Relaxed structures: ZnSe0.3125Te0.6875/Zn0.1875Cd0.125Mg0.6875Se on InP(001)

Each layer is strained to the substrate's lattice, and an alloy is one quasirandom cell.

A superlattice of the two layers (Cd2Mg17Se33Te15Zn29), relaxed in r2SCAN:
96
Lattice="8.3226 0 0 0 8.3226 0 0 0 35.8656" pbc="T T T"
Zn 0.007 4.187 0.674
Zn 4.145 4.15 0.719
Zn 0.082 8.3 0.825
Zn 4.078 8.319 0.854
Te 2.057 4.181 2.276
Te 6.257 4.182 2.268
Se 2.062 8.303 2.307
Te 6.257 8.306 2.339
Zn 1.989 1.999 3.729
Zn 6.341 2.11 3.845
Zn 2.066 6.323 3.811
Zn 6.243 6.218 3.921
Te 4.128 2.095 5.246
Se 4.121 6.232 5.245
Se 0.039 2.101 5.254
Se 0.029 6.243 5.252
Zn 0.01 0.01 6.599
Zn 0.088 4.182 6.676
Zn 4.062 4.254 6.747
Zn 4.149 8.231 6.674
Se 2.058 4.183 8.195
Te 6.251 4.183 8.212
Te 2.06 8.317 8.216
Te 6.256 8.316 8.203
Zn 2.064 2.19 9.676
Zn 2.062 6.147 9.693
Zn 6.223 2.076 9.785
Zn 6.246 6.263 9.806
Te 0.02 2.093 11.327
Te 4.11 2.091 11.331
Te 0.031 6.241 11.327
Te 4.119 6.239 11.333
Zn 4.04 0.003 12.941
Zn 4.146 4.163 12.925
Zn 8.303 4.18 12.901
Zn 0.107 8.313 12.914
Se 2.057 8.303 14.431
Te 6.253 8.315 14.39
Te 2.05 4.174 14.491
Te 6.244 4.186 14.496
Zn 1.993 1.954 15.909
Zn 6.348 2.044 15.991
Zn 2.06 6.356 15.98
Zn 6.245 6.301 16.059
Se 0.029 1.997 17.418
Te 4.146 2.021 17.406
Se 0.015 6.312 17.41
Se 4.135 6.327 17.385
Mg 0.023 4.159 18.856
Mg 4.145 4.296 18.937
Zn 4.163 8.24 18.937
Zn 0.009 8.304 18.87
Se 2.069 8.295 20.296
Se 6.264 8.297 20.279
Se 2.073 4.172 20.401
Se 6.256 4.169 20.357
Mg 2.107 2.044 21.832
Mg 6.224 2.051 21.812
Mg 6.248 6.256 21.837
Mg 2.087 6.265 21.869
Se 8.32 2.134 23.281
Se 8.316 6.18 23.315
Se 4.173 2.014 23.378
Se 4.18 6.287 23.372
Cd 8.314 0.006 24.841
Mg 4.179 4.154 24.845
Zn 4.184 8.306 24.805
Mg 8.315 4.149 24.863
Se 2.09 4.218 26.333
Se 2.207 8.272 26.282
Se 6.128 8.316 26.329
Se 6.242 4.153 26.38
Mg 6.224 2.049 27.852
Cd 2.11 2.06 27.872
Mg 2.107 6.269 27.874
Mg 6.225 6.259 27.859
Se 4.229 2.031 29.449
Se 8.269 2.016 29.4
Se 4.172 6.277 29.398
Se 8.321 6.293 29.351
Mg 8.309 4.167 30.827
Zn 4.181 8.301 30.818
Zn 8.313 8.301 30.802
Mg 4.181 4.166 30.869
Se 2.082 8.32 32.169
Se 6.249 8.311 32.207
Se 2.074 4.155 32.304
Se 6.255 4.16 32.361
Mg 2.077 2.042 33.742
Mg 2.093 6.273 33.729
Mg 6.246 2.029 33.787
Mg 6.234 6.283 33.786
Se 0.025 6.29 35.232
Se 0.02 2.037 35.272
Se 4.141 2.031 35.273
Se 4.139 6.279 35.277
